Relaxed surfaces of BaCa6Bi2SiO6 (Cmcm)

Miller indices refer to the conventional cell with roughly a = 6.9 Å, b = 27.7 Å, c = 6.9 Å. A slab's termination, or an adsorbate's site, needn't be the most stable one. Unless it was free, the lattice is the bulk crystal's, which may come from another functional.

A (100) slab (6 Ba, 12 Bi, 36 Ca, 36 O and 6 Si atoms), relaxed in r2SCAN:
96
Lattice="6.9319 0 0 0 27.5813 0 0 0 26.0726" pbc="T T F"
O 5.199 7.63 7.835
O 1.733 19.951 7.835
Ca 3.503 9.242 8.067
Ca 6.895 9.242 8.067
Ca 0.037 18.34 8.067
Ca 3.429 18.34 8.067
O 1.733 9.999 9.313
O 5.199 17.582 9.313
Ba 1.733 1.795 9.415
Si 5.199 7.156 9.415
Bi 5.199 11.797 9.406
Bi 1.733 15.784 9.406
Si 1.733 20.425 9.415
Ba 5.199 25.786 9.415
Ca 1.733 12.208 9.619
Ca 5.199 15.373 9.619
Bi 5.199 1.791 9.775
Ca 1.733 6.779 9.829
Ca 5.199 20.803 9.829
Bi 1.733 25.79 9.775
O 3.803 7.91 9.886
O 6.595 7.91 9.886
O 0.337 19.671 9.886
O 3.129 19.671 9.886
O 1.733 4.674 10.166
O 5.199 5.757 10.235
O 1.733 21.825 10.235
O 5.199 22.907 10.166
Ca 3.585 4.314 11.32
Ca 6.813 4.314 11.32
Ca 0.045 9.495 11.331
Ca 3.421 9.495 11.331
Ca 3.511 18.087 11.331
Ca 6.887 18.087 11.331
Ca 0.119 23.267 11.32
Ca 3.347 23.267 11.32
O 1.733 8.015 11.76
O 5.199 19.567 11.76
Ca 5.199 1.509 13.036
Bi 1.733 1.912 13.036
O 5.199 4.179 13.036
O 0.403 6.066 13.036
O 3.063 6.066 13.036
Ca 5.199 6.658 13.036
Si 1.733 6.994 13.036
O 5.199 9.151 13.036
Bi 1.733 11.75 13.036
Ba 5.199 12.416 13.036
Ba 1.733 15.165 13.036
Bi 5.199 15.832 13.036
O 1.733 18.43 13.036
Si 5.199 20.587 13.036
Ca 1.733 20.923 13.036
O 3.869 21.515 13.036
O 6.529 21.515 13.036
O 1.733 23.403 13.036
Bi 5.199 25.669 13.036
Ca 1.733 26.072 13.036
O 1.733 8.015 14.313
O 5.199 19.567 14.313
Ca 0.045 9.495 14.741
Ca 3.421 9.495 14.741
Ca 3.511 18.087 14.741
Ca 6.887 18.087 14.741
Ca 3.585 4.314 14.753
Ca 6.813 4.314 14.753
Ca 0.119 23.267 14.753
Ca 3.347 23.267 14.753
O 5.199 5.757 15.838
O 1.733 21.825 15.838
O 1.733 4.674 15.907
O 5.199 22.907 15.907
Ca 1.733 6.779 16.244
O 3.803 7.91 16.187
O 6.595 7.91 16.187
O 0.337 19.671 16.187
O 3.129 19.671 16.187
Ca 5.199 20.803 16.244
Bi 5.199 1.791 16.297
Bi 1.733 25.79 16.297
Ca 1.733 12.208 16.454
Ca 5.199 15.373 16.454
Ba 1.733 1.795 16.658
Si 5.199 7.156 16.658
Bi 5.199 11.797 16.667
Bi 1.733 15.784 16.667
Si 1.733 20.425 16.658
Ba 5.199 25.786 16.658
O 1.733 9.999 16.76
O 5.199 17.582 16.76
Ca 3.503 9.242 18.006
Ca 6.895 9.242 18.006
Ca 0.037 18.34 18.006
Ca 3.429 18.34 18.006
O 5.199 7.63 18.238
O 1.733 19.951 18.238
